Relaxed point defects in BaGa4O7 (P63/m)

Each is one defect in a periodic cell, named by the atoms that it adds and removes. Nearby atoms may have rearranged, and its site needn't be the most stable one. Unless it was free, the lattice is the bulk crystal's, which may come from another functional.

One interstitial Ga atom (Ba8Ga33O56, charge +1), loosely relaxed in r2SCAN:
97
Lattice="10.1609 0 0 5.0804 8.7996 0 0 0 13.7065" pbc="T T T"
Ga 7.619 1.466 0.094
Ga 5.083 5.871 0.095
Ga 10.164 5.863 0.093
O 1.794 0.057 1.13
O 4.139 1.521 1.128
O 9.305 1.576 1.112
O 1.696 2.822 1.131
O 6.686 2.861 1.126
O 4.335 4.355 1.111
O 9.42 4.359 1.128
O 6.758 5.977 1.127
O 11.826 5.981 1.116
O 9.226 7.268 1.109
O 14.313 7.251 1.118
O 11.97 8.769 1.119
Ga 7.621 4.398 1.572
Ga 12.713 4.444 1.587
Ga 10.195 8.767 1.586
Ga 15.202 8.787 1.586
Ga 2.541 1.466 2.581
O 7.615 4.389 3.443
O 12.686 4.441 3.427
O 5.067 8.773 3.426
O 10.188 8.781 3.427
Ba 5.194 3.002 3.504
Ba 10.05 3.004 3.503
Ba 7.629 7.199 3.506
Ba 12.707 7.333 3.464
Ga 0.01 0.004 5.282
Ga 5.076 0.003 5.284
Ga 2.542 4.394 5.283
Ga 7.621 4.398 5.326
O 9.293 1.567 5.749
O 4.23 1.577 5.752
O 6.705 2.864 5.761
O 11.763 2.874 5.751
O 4.333 4.37 5.75
O 9.408 4.375 5.76
O 6.752 5.961 5.76
O 11.839 5.962 5.759
O 9.241 7.264 5.755
O 14.322 7.273 5.758
O 6.875 8.75 5.753
O 11.947 8.767 5.756
Ga 2.542 1.467 6.736
Ga 7.623 1.46 6.778
Ga 5.076 5.87 6.777
Ga 10.168 5.871 6.78
Ga 5.08 2.932 6.966
Ga 10.165 2.932 6.965
Ga 7.622 7.336 6.967
Ga 12.702 7.333 6.955
O 3.301 0.041 7.961
O 8.366 0.034 7.975
O 0.926 1.522 7.959
O 6.01 1.54 7.978
O 3.397 2.839 7.96
O 8.49 2.833 7.972
O 5.831 4.432 7.971
O 10.905 4.434 7.977
O 3.47 5.939 7.976
O 8.545 5.936 7.974
O 5.951 7.227 7.978
O 11.032 7.227 7.978
Ga 5.092 -0.001 8.424
Ga 7.622 4.4 8.435
Ga 12.698 4.41 8.423
Ga 5.076 8.792 8.423
Ba 2.539 1.469 10.196
O 5.099 0.013 10.277
Ba 7.62 1.471 10.274
O 7.62 4.399 10.285
O 12.683 4.411 10.277
Ba 5.087 5.87 10.273
Ba 10.162 5.86 10.275
O 5.081 8.779 10.277
Ga 7.621 4.4 12.126
Ga 12.706 4.416 12.114
Ga 10.173 8.789 12.114
Ga 15.227 8.796 12.114
O 3.284 0.002 12.556
O 8.367 0.037 12.603
O 5.977 1.525 12.643
O 0.901 1.556 12.558
O 3.439 2.843 12.557
O 8.473 2.832 12.609
O 5.838 4.447 12.609
O 10.934 4.412 12.644
O 3.471 5.936 12.602
O 8.553 5.921 12.608
O 11.028 7.227 12.602
O 5.955 7.262 12.644
Ga 2.541 1.467 13.568
Ga 10.136 2.93 13.62
Ga 5.092 2.957 13.62
Ga 7.637 7.313 13.62
Ga 12.702 7.333 13.613

One interstitial Ga atom (Ba8Ga33O56, charge +2, atomic moments summing to 0.7 μB), loosely relaxed in r2SCAN:
97
Lattice="10.1609 0 0 5.0804 8.7996 0 0 0 13.7065" pbc="T T T"
Ga 7.605 1.464 0.103
Ga 5.089 5.883 0.104
Ga 10.172 5.852 0.103
O 9.299 1.586 1.106
O 6.679 2.868 1.121
O 9.418 4.349 1.122
O 4.347 4.354 1.105
O 6.767 5.981 1.123
O 9.221 7.259 1.106
O 1.799 0.104 1.173
O 4.091 1.503 1.175
O 1.734 2.791 1.178
O 11.827 5.975 1.158
O 14.317 7.254 1.161
O 11.964 8.769 1.158
Ga 10.1 0.002 1.603
Ga 7.621 4.398 1.585
Ga 2.576 4.453 1.604
Ga 10.192 8.744 1.604
Ga 2.54 1.464 2.335
O 4.969 0.038 3.434
O 0.107 0.086 3.432
O 2.566 4.29 3.434
Ba 5.209 3 3.529
Ba 10.042 3.017 3.529
O 7.619 4.395 3.451
Ba 7.622 7.184 3.531
Ba 12.701 7.331 3.501
Ga 0.022 0.019 5.296
Ga 5.057 0.007 5.299
Ga 2.549 4.375 5.299
Ga 7.621 4.398 5.341
O 9.29 1.571 5.75
O 11.842 5.953 5.724
O 14.33 7.278 5.719
O 11.937 8.768 5.722
O 4.221 1.588 5.761
O 6.706 2.863 5.766
O 11.758 2.861 5.76
O 4.339 4.37 5.752
O 9.408 4.375 5.766
O 6.751 5.959 5.766
O 9.239 7.259 5.753
O 6.888 8.75 5.762
Ga 2.541 1.467 6.746
Ga 7.623 1.459 6.769
Ga 5.076 5.87 6.769
Ga 10.168 5.871 6.771
Ga 12.702 7.333 6.935
Ga 5.08 2.932 6.978
Ga 10.163 2.933 6.977
Ga 7.622 7.334 6.978
O 3.305 0.039 7.971
O 8.358 0.031 7.955
O 0.922 1.519 7.97
O 6.01 1.53 7.973
O 3.396 2.842 7.971
O 8.49 2.83 7.977
O 5.828 4.433 7.978
O 10.912 4.439 7.973
O 3.471 5.947 7.955
O 8.547 5.938 7.979
O 5.943 7.23 7.973
O 11.038 7.221 7.957
Ga 7.622 4.4 8.425
Ga 12.704 4.421 8.418
Ga 10.179 8.788 8.418
Ga 15.224 8.791 8.418
Ba 2.541 1.468 10.151
Ba 7.611 1.474 10.252
O 7.621 4.399 10.276
O 12.694 4.433 10.277
Ba 5.092 5.875 10.252
Ba 10.163 5.854 10.253
O 10.192 8.79 10.276
O 15.217 8.778 10.277
Ga 7.622 4.4 12.107
Ga 12.716 4.438 12.106
Ga 10.186 8.769 12.105
Ga 15.203 8.794 12.106
O 8.353 0.037 12.631
O 11.042 1.56 12.553
O 8.453 2.823 12.596
O 3.451 2.858 12.552
O 5.841 4.469 12.596
O 3.478 5.949 12.631
O 8.571 5.909 12.596
O 11.035 7.215 12.63
O 8.371 8.782 12.552
O 5.949 1.513 12.68
O 10.958 4.394 12.681
O 5.958 7.293 12.681
Ga 2.542 1.467 13.44
Ga 10.092 2.932 13.607
Ga 5.115 2.994 13.606
Ga 7.657 7.274 13.608
Ga 12.702 7.333 13.641

O in place of one Ba atom (Ba7Ga32O57, charge -2), loosely relaxed in r2SCAN:
96
Lattice="10.1609 0 0 5.0804 8.7996 0 0 0 13.7065" pbc="T T T"
Ga 10.144 2.908 0.012
Ga 2.527 1.443 0.074
Ga 7.616 1.438 0.071
Ga 5.065 5.846 0.064
Ga 10.138 5.835 0.083
O 4.26 4.333 1.012
O 6.772 5.928 0.972
O 14.325 7.282 1.031
O 4.216 1.518 1.063
O 9.264 1.511 1.075
O 1.635 2.83 1.089
O 6.67 2.821 1.067
O 9.346 4.373 1.084
O 11.816 5.951 1.092
O 9.224 7.251 1.07
O 6.87 8.739 1.082
O 11.941 8.731 1.079
Ga 0.013 0.021 1.61
Ga 7.582 4.347 1.59
Ga 12.628 4.368 1.614
Ga 10.162 8.761 1.56
O 6.933 4.579 3.296
Ba 4.94 2.879 3.373
O 2.794 4.557 3.415
Ba 7.636 7.248 3.398
Ba 12.762 7.298 3.406
O 5.113 8.459 3.411
O 10.16 8.747 3.409
O 9.386 4.49 4.419
Ga 7.566 4.346 5.014
Ga 0.053 0.041 5.206
Ga 12.665 4.372 5.218
Ga 10.204 8.78 5.252
O 4.26 1.541 5.744
O 6.735 2.842 5.7
O 11.988 8.744 5.737
O 6.916 8.75 5.731
O 9.337 1.541 5.772
O 1.674 2.846 5.78
O 4.311 4.346 5.779
O 6.836 5.909 5.779
O 11.868 5.957 5.769
O 4.218 7.293 5.79
O 9.298 7.267 5.791
O 9.394 4.405 5.945
Ga 7.668 1.464 6.731
Ga 5.125 5.846 6.732
Ga 2.593 1.445 6.756
Ga 10.242 5.921 6.841
Ga 5.117 2.932 6.916
Ga 10.238 2.863 6.914
Ga 7.659 7.306 6.928
Ga 12.772 7.329 6.94
O 6.049 1.529 7.938
O 8.542 2.826 7.946
O 3.326 0.015 7.961
O 8.391 0.03 7.984
O 0.977 1.498 7.972
O 3.465 2.797 7.994
O 5.869 4.414 7.959
O 10.949 4.407 7.975
O 3.507 5.919 7.983
O 8.602 5.954 8.023
O 5.995 7.208 7.972
O 11.105 7.243 8.007
Ga 5.115 0.006 8.419
Ga 2.586 4.371 8.416
Ga 7.667 4.396 8.39
Ga 5.106 8.772 8.409
O 0.017 0.01 10.265
O 5.092 0.001 10.265
Ba 2.53 1.441 10.276
Ba 7.646 1.478 10.264
O 2.531 4.366 10.276
O 7.647 4.352 10.258
Ba 5.098 5.84 10.267
Ba 10.201 5.821 10.299
Ga 2.538 4.36 12.142
Ga 7.63 4.379 12.126
Ga 10.16 8.779 12.117
Ga 15.223 8.794 12.129
O 8.336 0.009 12.53
O 3.411 2.78 12.537
O 5.82 4.403 12.534
O 3.451 5.919 12.543
O 8.557 5.932 12.519
O 5.938 7.216 12.528
O 3.282 0.007 12.558
O 0.908 1.523 12.594
O 6.003 1.513 12.561
O 8.494 2.813 12.588
O 10.909 4.397 12.613
O 11.02 7.208 12.575
Ga 5.07 2.913 13.582
Ga 7.606 7.307 13.57
Ga 12.7 7.307 13.592

O in place of one Ba atom (Ba7Ga32O57, charge -4), loosely relaxed in r2SCAN:
96
Lattice="10.1609 0 0 5.0804 8.7996 0 0 0 13.7065" pbc="T T T"
Ga 2.56 1.459 0.083
Ga 7.629 1.474 0.064
Ga 5.156 5.856 0.12
Ga 10.163 5.853 0.094
O 9.312 1.508 0.972
O 6.702 2.865 1.025
O 4.298 4.354 1.033
O 9.388 4.391 1.034
O 6.859 5.887 0.955
O 4.239 1.554 1.097
O 1.667 2.851 1.079
O 11.857 5.962 1.102
O 9.276 7.284 1.093
O 14.357 7.3 1.054
O 6.884 8.772 1.1
O 11.973 8.751 1.068
Ga 5.118 0.004 1.577
Ga 10.185 0.059 1.622
Ga 12.675 4.374 1.625
Ga 7.79 4.114 1.997
Ba 5.159 2.978 3.422
O 8.265 2.986 3.425
O 2.804 4.563 3.421
O 6.825 5.004 3.42
Ba 7.587 7.334 3.419
Ba 12.777 7.346 3.42
O 5.092 8.527 3.42
O 10.252 8.779 3.422
Ga 7.785 4.123 4.855
Ga 10.186 0.057 5.219
Ga 12.673 4.373 5.217
Ga 5.117 0.004 5.267
O 4.237 1.554 5.747
O 11.856 5.962 5.74
O 6.884 8.769 5.743
O 1.667 2.85 5.766
O 6.699 2.867 5.822
O 4.297 4.353 5.809
O 9.389 4.392 5.814
O 9.274 7.285 5.75
O 14.358 7.297 5.786
O 11.973 8.751 5.774
O 9.315 1.504 5.876
O 6.861 5.883 5.886
Ga 5.155 5.853 6.722
Ga 10.163 5.854 6.749
Ga 2.559 1.458 6.761
Ga 7.629 1.475 6.779
Ga 10.174 2.945 6.849
Ga 5.111 2.947 6.948
Ga 7.629 7.29 6.928
Ga 12.743 7.318 6.946
O 3.304 0.017 7.955
O 8.352 0.016 8.034
O 6.005 1.514 7.998
O 0.956 1.554 7.981
O 3.449 2.8 8.003
O 8.519 2.832 8.002
O 5.823 4.423 8.046
O 10.951 4.42 7.96
O 3.495 5.932 7.984
O 11.059 7.212 7.969
O 5.963 7.255 8.005
O 8.605 5.978 8.055
Ga 10.165 0.029 8.409
Ga 2.58 4.384 8.409
Ga 7.648 4.423 8.373
Ga 10.172 8.767 8.422
O 10.194 0.062 10.274
Ba 2.545 1.446 10.275
Ba 7.631 1.527 10.275
O 2.563 4.377 10.276
O 7.66 4.405 10.276
Ba 10.193 5.807 10.275
Ba 5.124 5.887 10.275
O 10.134 8.753 10.276
Ga 10.166 0.03 12.139
Ga 2.581 4.384 12.142
Ga 10.171 8.767 12.129
Ga 7.648 4.424 12.179
O 8.354 0.019 12.516
O 3.45 2.8 12.548
O 5.824 4.422 12.505
O 8.606 5.978 12.497
O 5.964 7.257 12.542
O 3.304 0.017 12.596
O 6.005 1.515 12.553
O 0.955 1.555 12.571
O 8.518 2.832 12.551
O 10.952 4.419 12.592
O 3.496 5.932 12.564
O 11.059 7.213 12.58
Ga 5.113 2.948 13.602
Ga 7.629 7.29 13.623
Ga 12.744 7.318 13.599
Ga 10.174 2.945 13.702

O in place of one Ba atom (Ba7Ga32O57, charge -1, atomic moments summing to 0.8 μB), loosely relaxed in r2SCAN:
96
Lattice="10.1609 0 0 5.0804 8.7996 0 0 0 13.7065" pbc="T T T"
Ga 10.154 2.917 0.008
Ga 2.531 1.449 0.08
Ga 7.617 1.452 0.084
Ga 10.155 5.846 0.087
Ga 5.075 5.852 0.081
O 4.282 4.342 1.036
O 6.773 5.925 1.028
O 14.328 7.286 1.05
O 4.217 1.537 1.077
O 9.262 1.534 1.08
O 1.643 2.838 1.076
O 6.677 2.843 1.09
O 9.385 4.381 1.069
O 11.83 5.958 1.101
O 9.226 7.254 1.083
O 6.865 8.743 1.091
O 11.943 8.743 1.092
Ga 10.164 0.042 1.611
Ga 7.638 4.347 1.584
Ga 12.64 4.369 1.609
Ga 10.161 8.773 1.556
Ba 4.997 2.917 3.36
O 2.799 4.53 3.414
O 7.239 4.549 3.365
Ba 7.595 7.298 3.371
Ba 12.757 7.297 3.399
O 5.097 8.49 3.414
O 10.146 8.775 3.407
O 10.078 4.33 4.326
Ga 7.442 4.358 5.13
Ga 0.031 0.044 5.203
Ga 12.623 4.355 5.2
Ga 10.181 8.776 5.244
O 9.37 4.428 5.493
O 4.235 1.532 5.749
O 6.674 2.821 5.705
O 9.278 7.235 5.748
O 6.89 8.741 5.746
O 11.964 8.748 5.74
O 9.322 1.559 5.771
O 1.644 2.825 5.806
O 4.278 4.342 5.793
O 6.759 5.937 5.772
O 11.85 5.958 5.768
O 14.357 7.298 5.798
Ga 7.641 1.456 6.73
Ga 2.582 1.42 6.767
Ga 5.067 5.846 6.767
Ga 10.251 5.946 6.843
Ga 5.068 2.922 6.932
Ga 7.633 7.308 6.919
Ga 12.754 7.34 6.937
Ga 10.247 2.801 6.966
O 8.525 2.883 7.846
O 10.907 4.403 7.893
O 8.595 5.885 7.892
O 8.38 0.042 7.982
O 0.961 1.468 8.007
O 6.038 1.54 7.952
O 3.424 2.787 8.003
O 5.84 4.406 7.963
O 3.465 5.925 7.995
O 5.987 7.188 7.992
O 11.084 7.247 8.005
O 8.405 8.789 7.959
Ga 5.109 0.017 8.436
Ga 2.55 4.368 8.413
Ga 7.627 4.395 8.413
Ga 5.089 8.739 8.438
Ba 2.527 1.426 10.303
Ba 7.648 1.47 10.292
O 7.669 4.368 10.256
O 12.635 4.372 10.264
Ba 5.077 5.837 10.299
Ba 10.175 5.836 10.314
O 5.066 8.774 10.283
O 10.174 8.798 10.278
Ga 2.527 4.365 12.137
Ga 7.635 4.385 12.133
Ga 10.163 8.786 12.134
Ga 15.225 8.79 12.147
O 8.34 0.016 12.549
O 3.417 2.795 12.538
O 5.831 4.412 12.545
O 8.553 5.939 12.533
O 3.287 0.011 12.576
O 0.91 1.522 12.591
O 6.005 1.521 12.573
O 8.491 2.818 12.59
O 10.905 4.41 12.599
O 3.452 5.915 12.554
O 5.942 7.213 12.551
O 11.025 7.214 12.581
Ga 5.075 2.926 13.588
Ga 7.608 7.307 13.586
Ga 12.705 7.315 13.603

O in place of one Ba atom (Ba7Ga32O57, charge -3, atomic moments summing to 0.8 μB), loosely relaxed in r2SCAN:
96
Lattice="10.1609 0 0 5.0804 8.7996 0 0 0 13.7065" pbc="T T T"
Ga 10.178 2.937 0
Ga 2.562 1.455 0.082
Ga 7.636 1.47 0.072
Ga 5.138 5.847 0.093
Ga 10.177 5.855 0.082
O 9.3 1.527 1.038
O 6.694 2.869 1.033
O 4.303 4.35 1.026
O 9.401 4.402 1.044
O 6.859 5.873 0.976
O 4.209 7.291 1.048
O 4.244 1.546 1.089
O 1.669 2.845 1.083
O 11.862 5.959 1.101
O 9.271 7.277 1.089
O 6.89 8.754 1.098
O 11.98 8.751 1.084
Ga 10.188 0.05 1.615
Ga 12.68 4.37 1.623
Ga 10.201 8.793 1.572
Ga 7.707 4.267 1.799
Ba 5.108 2.931 3.421
O 8.143 3.213 3.422
O 2.83 4.561 3.422
O 6.864 4.935 3.421
Ba 12.789 7.324 3.42
Ba 7.615 7.383 3.42
O 5.105 8.511 3.421
O 10.217 8.77 3.422
Ga 7.706 4.267 5.044
Ga 10.188 0.05 5.227
Ga 12.679 4.369 5.221
Ga 10.201 8.794 5.272
O 11.861 5.959 5.741
O 6.889 8.755 5.745
O 4.242 1.546 5.755
O 9.3 1.527 5.807
O 1.668 2.845 5.762
O 6.695 2.87 5.812
O 4.302 4.35 5.817
O 9.4 4.401 5.801
O 9.271 7.277 5.754
O 14.369 7.291 5.794
O 11.98 8.752 5.76
O 6.859 5.874 5.866
Ga 5.137 5.848 6.748
Ga 2.561 1.455 6.762
Ga 7.637 1.47 6.773
Ga 10.177 2.937 6.846
Ga 10.176 5.856 6.761
Ga 7.641 7.297 6.941
Ga 12.746 7.317 6.943
Ga 5.104 2.938 6.959
O 3.306 0.016 7.961
O 8.365 0.019 8.014
O 0.945 1.539 7.961
O 6.016 1.514 7.99
O 3.445 2.794 8.009
O 8.523 2.828 7.981
O 5.834 4.421 8.037
O 10.948 4.414 7.955
O 3.494 5.929 7.989
O 8.6 5.969 8.046
O 5.973 7.237 7.995
O 11.063 7.217 7.966
Ga 0.011 0.01 8.411
Ga 2.576 4.379 8.41
Ga 7.655 4.412 8.39
Ga 10.177 8.773 8.424
O 0.039 0.036 10.277
Ba 2.538 1.442 10.276
Ba 7.649 1.511 10.277
O 2.555 4.376 10.275
O 7.671 4.38 10.276
Ba 10.203 5.813 10.277
Ba 5.123 5.872 10.276
O 10.151 8.758 10.275
Ga 0.011 0.011 12.143
Ga 2.577 4.378 12.141
Ga 10.177 8.772 12.127
Ga 7.656 4.411 12.162
O 8.365 0.02 12.536
O 3.446 2.794 12.541
O 5.834 4.42 12.513
O 8.601 5.968 12.504
O 3.307 0.017 12.589
O 0.946 1.539 12.591
O 6.017 1.513 12.56
O 8.524 2.828 12.571
O 10.949 4.413 12.596
O 3.495 5.929 12.559
O 5.973 7.236 12.554
O 11.064 7.216 12.584
Ga 5.105 2.938 13.591
Ga 7.641 7.296 13.606
Ga 12.747 7.316 13.604

O in place of one Ga atom (Ba8Ga31O57, charge +1), loosely relaxed in r2SCAN:
96
Lattice="10.1609 0 0 5.0804 8.7996 0 0 0 13.7065" pbc="T T T"
Ga 7.575 1.434 0.072
Ga 2.549 1.471 0.103
Ga 5.087 5.866 0.108
Ga 10.155 5.859 0.073
O 4.238 1.58 1.099
O 6.714 2.845 1.106
O 11.776 2.879 1.104
O 4.336 4.346 1.103
O 9.418 4.328 1.099
O 6.762 5.95 1.116
O 11.804 5.951 1.115
O 9.243 7.242 1.117
O 11.925 8.758 1.106
O 9.252 1.586 1.221
O 14.199 7.115 1.161
O 7.053 8.779 1.159
O 10.056 0.156 1.639
Ga 2.551 4.405 1.571
Ga 7.627 4.384 1.572
Ga 10.139 8.794 1.574
O 10.077 0.132 2.925
O 5.07 0 3.423
Ba 5.088 2.924 3.417
Ba 10.212 2.984 3.429
O 2.552 4.399 3.424
O 7.638 4.4 3.422
Ba 7.549 7.324 3.388
Ba 12.684 7.37 3.394
Ga 2.55 4.406 5.271
Ga 7.625 4.403 5.269
Ga 10.153 8.791 5.266
O 4.221 1.566 5.741
O 9.273 1.576 5.663
O 6.694 2.875 5.74
O 4.335 4.361 5.743
O 9.415 4.368 5.744
O 11.833 5.969 5.733
O 14.335 7.248 5.657
O 9.231 7.258 5.737
O 6.873 8.79 5.665
O 11.947 8.766 5.746
Ga 10.153 0.007 5.778
O 11.781 2.874 5.753
O 6.755 5.966 5.75
Ga 7.598 1.482 6.75
Ga 2.565 1.479 6.756
Ga 5.083 5.84 6.761
Ga 10.162 5.867 6.76
Ga 5.082 2.932 6.947
Ga 10.163 2.962 6.936
Ga 7.646 7.315 6.929
Ga 12.676 7.318 6.923
O 3.277 0.031 7.941
O 8.433 0.024 7.886
O 0.892 1.49 7.9
O 8.494 2.818 7.944
O 3.472 5.946 7.939
O 5.93 7.279 7.902
O 6.012 1.531 7.965
O 3.406 2.828 7.966
O 5.832 4.435 7.975
O 10.917 4.434 7.966
O 8.541 5.927 7.97
O 11.027 7.236 7.959
Ga 5.071 0.002 8.421
Ga 2.551 4.407 8.423
Ga 7.627 4.384 8.434
Ga 5.084 8.796 8.55
O 5.068 0 10.267
Ba 2.558 1.475 10.303
Ba 7.609 1.456 10.29
O 7.643 4.348 10.287
O 2.565 4.41 10.268
Ba 5.088 5.845 10.309
Ba 10.168 5.871 10.278
O 15.235 8.796 10.358
Ga 2.552 4.402 12.119
Ga 7.632 4.377 12.141
Ga 10.156 8.79 12.121
Ga 5.08 8.79 12.233
O 3.289 0.026 12.571
O 8.371 0.03 12.648
O 0.923 1.525 12.644
O 6.002 1.532 12.571
O 3.403 2.827 12.586
O 8.502 2.801 12.626
O 5.839 4.427 12.597
O 10.915 4.435 12.568
O 3.47 5.932 12.577
O 8.542 5.921 12.6
O 5.944 7.226 12.642
O 11.03 7.228 12.589
Ga 5.08 2.932 13.6
Ga 10.2 2.956 13.585
Ga 7.621 7.333 13.624
Ga 12.692 7.315 13.623

O in place of one Ga atom (Ba8Ga31O57, charge +3), loosely relaxed in r2SCAN:
96
Lattice="10.1609 0 0 5.0804 8.7996 0 0 0 13.7065" pbc="T T T"
Ga 2.537 1.503 0.078
Ga 5.097 5.866 0.083
Ga 10.151 5.902 0.063
O 4.219 1.601 1.087
O 6.731 2.836 1.099
O 11.736 2.892 1.092
O 9.431 4.325 1.077
O 4.32 4.364 1.088
O 6.769 5.951 1.089
O 11.813 5.972 1.092
O 9.246 7.284 1.107
O 11.929 8.798 1.08
O 14.173 7.098 1.162
O 7.113 8.776 1.168
Ga 5.068 0.034 1.59
Ga 7.635 4.385 1.572
Ga 12.697 4.411 1.578
O 9.352 1.085 1.682
O 10.047 0.006 1.879
O 5.098 8.509 3.263
O 5.077 0.018 3.426
Ba 5.098 2.943 3.439
O 7.67 4.398 3.418
O 12.699 4.42 3.422
Ba 7.649 7.279 3.432
Ba 12.636 7.353 3.439
Ba 10.223 3.042 3.48
Ga 5.071 0.017 5.271
Ga 2.56 4.423 5.276
Ga 7.627 4.404 5.273
Ga 10.153 0.018 5.493
O 4.216 1.587 5.734
O 9.283 1.594 5.656
O 6.694 2.88 5.737
O 11.78 2.892 5.74
O 4.343 4.378 5.74
O 9.417 4.383 5.749
O 6.763 5.971 5.746
O 11.838 5.98 5.741
O 9.237 7.277 5.746
O 14.323 7.267 5.676
O 6.874 8.791 5.66
O 11.945 8.777 5.744
Ga 2.548 1.488 6.734
Ga 7.61 1.484 6.734
Ga 5.088 5.866 6.75
Ga 10.163 5.882 6.762
Ga 5.085 2.947 6.941
Ga 10.171 2.968 6.94
Ga 7.632 7.331 6.93
Ga 12.687 7.346 6.93
O 3.269 0.055 7.921
O 8.4 0.051 7.911
O 0.906 1.529 7.911
O 3.404 2.849 7.946
O 8.492 2.832 7.927
O 3.481 5.967 7.93
O 5.94 7.273 7.919
O 6.004 1.545 7.953
O 5.839 4.447 7.967
O 10.921 4.453 7.962
O 8.54 5.942 7.968
O 11.023 7.253 7.953
Ga 5.059 0.018 8.4
Ga 2.559 4.431 8.403
Ga 7.631 4.396 8.428
Ga 10.163 0.015 8.479
O 5.035 0.021 10.245
Ba 2.53 1.502 10.242
Ba 7.61 1.461 10.221
O 2.596 4.445 10.246
Ba 10.16 5.9 10.237
O 10.154 0.027 10.321
O 7.666 4.333 10.286
Ba 5.12 5.891 10.251
Ga 5.032 0.014 12.08
Ga 7.633 4.38 12.127
Ga 2.577 4.455 12.076
Ga 10.145 0.02 12.18
O 5.944 1.574 12.528
O 10.934 4.514 12.522
O 3.251 0.049 12.564
O 3.369 2.861 12.583
O 5.839 4.442 12.592
O 8.541 5.928 12.599
O 3.48 5.984 12.574
O 11.011 7.276 12.585
O 8.376 0.081 12.682
O 11.034 1.541 12.704
O 8.511 2.8 12.683
O 5.925 7.269 12.673
Ga 10.243 3.073 13.498
Ga 5.046 2.964 13.585
Ga 7.624 7.332 13.6
Ga 12.667 7.352 13.59
Ga 7.468 1.462 13.683

O in place of one Ga atom (Ba8Ga31O57, charge -1), loosely relaxed in r2SCAN:
96
Lattice="10.1609 0 0 5.0804 8.7996 0 0 0 13.7065" pbc="T T T"
Ga 7.552 1.439 -0.001
Ga 2.564 1.456 0.086
Ga 5.099 5.888 0.066
Ga 10.163 5.852 0.119
O 10.002 0.052 0.94
O 14.233 7.347 1.037
O 11.892 8.77 1.03
O 9.255 1.317 1.089
O 4.26 1.605 1.094
O 6.741 2.851 1.081
O 11.767 2.873 1.075
O 9.425 4.275 1.118
O 4.327 4.413 1.104
O 6.75 5.949 1.102
O 11.855 5.974 1.114
O 9.272 7.219 1.144
O 7.106 8.782 1.084
Ga 7.637 4.399 1.594
Ga 12.69 4.398 1.594
Ga 10.125 8.793 1.589
O 5.159 0.102 3.424
Ba 10.206 2.642 3.405
O 2.58 4.285 3.427
O 7.542 4.368 3.425
Ba 7.319 7.464 3.36
Ba 12.875 7.537 3.396
Ba 5.099 2.934 3.451
O 10.119 0.008 3.606
Ga 7.639 4.42 5.264
Ga 12.681 4.402 5.267
Ga 10.159 8.781 5.263
Ga 15.228 8.796 5.39
O 9.421 4.357 5.731
O 11.838 5.976 5.723
O 9.223 7.264 5.725
O 4.22 1.554 5.768
O 9.286 1.579 5.847
O 6.704 2.89 5.774
O 11.782 2.858 5.776
O 4.31 4.363 5.774
O 6.739 5.96 5.773
O 14.308 7.249 5.84
O 6.871 8.772 5.837
O 11.947 8.778 5.777
Ga 10.16 5.866 6.725
Ga 2.546 1.466 6.802
Ga 7.614 1.478 6.796
Ga 5.075 5.856 6.803
Ga 5.08 2.935 6.949
Ga 7.622 7.332 6.949
Ga 10.157 2.938 6.965
Ga 12.699 7.328 6.959
O 11.021 7.222 7.947
O 3.301 0.023 8.003
O 8.367 0.03 8.014
O 0.922 1.543 8.02
O 6.007 1.547 7.985
O 3.416 2.822 7.994
O 8.486 2.853 8.01
O 5.817 4.43 8.003
O 10.91 4.442 7.96
O 3.449 5.927 8.011
O 8.549 5.933 7.957
O 5.953 7.229 8.012
Ga 2.534 4.386 8.434
Ga 7.613 4.416 8.438
Ga 10.176 8.798 8.413
Ga 5.083 8.798 8.488
Ba 2.535 1.443 10.286
Ba 7.65 1.47 10.253
O 7.64 4.44 10.297
O 12.661 4.381 10.286
Ba 5.078 5.894 10.284
Ba 10.155 5.875 10.257
O 5.093 8.79 10.342
O 10.24 8.763 10.254
Ga 2.546 4.398 12.127
Ga 7.625 4.403 12.143
Ga 10.183 8.798 12.093
Ga 15.23 8.795 12.252
O 3.324 0.025 12.517
O 8.306 0.03 12.512
O 5.986 1.568 12.53
O 0.929 1.561 12.571
O 3.411 2.839 12.597
O 8.505 2.822 12.602
O 5.831 4.428 12.587
O 10.915 4.46 12.587
O 3.464 5.938 12.576
O 8.552 5.919 12.638
O 5.965 7.212 12.591
O 11.005 7.209 12.569
Ga 5.084 2.949 13.62
Ga 10.203 2.952 13.553
Ga 12.65 7.338 13.555
Ga 7.643 7.363 13.63
